Relaxed crystal structures

KBeF3 (Cmc21), relaxed in r2SCAN+rVV10:
{"group": "Cmc2_1", "cell": {"a": 5.469, "b": 11.458, "c": 4.464}, "sites": [["K", "4a", 0, 0.349, 0.44], ["Be", "4a", 0, 0.0751, 0.3674], ["F", "4a", 0, 0.0506, 0.0153], ["F", "8b", 0.2326, 0.1393, 0.4428]]}

KNaBe2F6 (Cm), relaxed in r2SCAN+rVV10:
{"group": "Cm", "cell": {"a": 11.142, "b": 5.379, "c": 4.368, "beta": 89.48}, "sites": [["K", "2a", 0.355, 0, 0.44], ["Na", "2a", 0.6739, 0, 1.0033], ["Be", "2a", 0.0755, 0, 0.3549], ["Be", "2a", 0.9192, 0, 0.8588], ["F", "2a", 0.0487, 0, -0.0022], ["F", "2a", 0.9442, 0, 0.5012], ["F", "4b", 0.1394, 0.2402, 0.4274], ["F", "4b", 0.8486, 0.2305, 0.9409]]}

KNaBe2F6 (P1), relaxed in r2SCAN+rVV10:
{"group": "P1", "cell": {"a": 6.594, "b": 5.304, "c": 4.471, "alpha": 95.32, "beta": 87.61, "gamma": 119.81}, "sites": [["K", "1a", 0.71, 0.355, 0.44], ["Na", "1a", 0.3556, 0.6235, 0.0041], ["Be", "1a", 0.1484, 0.0986, 0.3669], ["Be", "1a", 0.8326, 0.947, 0.882], ["F", "1a", 0.068, 0.1583, 0.0591], ["F", "1a", 0.9089, 0.9595, 0.5433], ["F", "1a", 0.3225, 0.3993, 0.5058], ["F", "1a", 0.2342, 0.8837, 0.3132], ["F", "1a", 0.6641, 0.0627, 0.9194], ["F", "1a", 0.7194, 0.6394, 0.9718]]}

KNa2(BF4)F2 (I-4m2), relaxed in r2SCAN+rVV10:
{"group": "I-4m2", "cell": {"a": 4.67, "c": 12.279}, "sites": [["K", "2a", 0, 0, 0], ["Na", "2c", 0, 0.5, 0.25], ["Na", "2d", 0, 0.5, 0.75], ["B", "2b", 0, 0, 0.5], ["F", "4e", 0, 0, 0.2111], ["F", "8i", 0.2417, 0, 0.4337]]}

KNaBe2F6 (P1), relaxed in r2SCAN+rVV10:
{"group": "P1", "cell": {"a": 6.916, "b": 5.369, "c": 4.403, "alpha": 97.94, "beta": 84.79, "gamma": 121.09}, "sites": [["K", "1a", 0.71, 0.355, 0.44], ["Na", "1a", 0.3819, 0.6391, 0.0208], ["Be", "1a", 0.1782, 0.1249, 0.3825], ["Be", "1a", 0.859, 0.9565, 0.9127], ["F", "1a", 0.0528, 0.1894, 0.1402], ["F", "1a", 0.985, 0.9308, 0.6067], ["F", "1a", 0.3442, 0.4267, 0.5341], ["F", "1a", 0.2855, 0.9564, 0.2299], ["F", "1a", 0.7051, 0.0712, 0.8742], ["F", "1a", 0.7226, 0.6572, 0.0236]]}

KNaBe2F6 (C2/c), relaxed in r2SCAN+rVV10:
{"group": "C2/c", "cell": {"a": 9.81, "b": 9.777, "c": 5.07, "beta": 99.81}, "sites": [["K", "4e", 0, 0.31, 0.25], ["Na", "4e", 0, 0.8978, 0.25], ["Be", "8f", 0.2828, 0.0846, 0.2146], ["F", "8f", 0.1269, 0.0805, 0.1638], ["F", "8f", 0.3499, 0.2228, 0.2665], ["F", "8f", 0.3396, 0.0109, -0.0283]]}

KNaBe2F6 (P-1), relaxed in r2SCAN+rVV10:
{"group": "P-1", "cell": {"a": 12.29, "b": 5.448, "c": 4.252, "alpha": 101.47, "beta": 83.61, "gamma": 97.4}, "sites": [["K", "2i", 0.5932, 0.2711, 0.7211], ["Na", "2i", 0.9348, 0.2082, 0.3268], ["Be", "2i", 0.834, 0.7996, 0.6386], ["Be", "2i", 0.6774, 0.7908, 0.1888], ["F", "2i", 0.7667, 0.9301, 0.4303], ["F", "2i", 0.7482, 0.6755, 0.8732], ["F", "2i", 0.9112, 1.0181, 0.8067], ["F", "2i", 0.901, 0.6036, 0.433], ["F", "2i", 0.6095, 0.9872, 0.1344], ["F", "2i", 0.607, 0.5755, 0.3087]]}

KNaBe2F6 (P1), relaxed in r2SCAN+rVV10:
{"group": "P1", "cell": {"a": 6.579, "b": 5.075, "c": 4.074, "alpha": 102.03, "beta": 98, "gamma": 95.32}, "sites": [["K", "1a", 0.5, 0.53, 0.5], ["Na", "1a", 0.0062, 0.4588, -0.1085], ["Be", "1a", 0.1897, -0.014, -0.076], ["Be", "1a", 0.8793, 0.9481, 0.3417], ["F", "1a", 0.0382, 0.1159, 0.176], ["F", "1a", 0.0292, 0.8172, 0.5972], ["F", "1a", 0.2972, 0.7766, 0.0624], ["F", "1a", 0.306, 0.2262, 0.8465], ["F", "1a", 0.764, 0.1504, 0.5389], ["F", "1a", 0.7623, 0.7035, 0.0865]]}
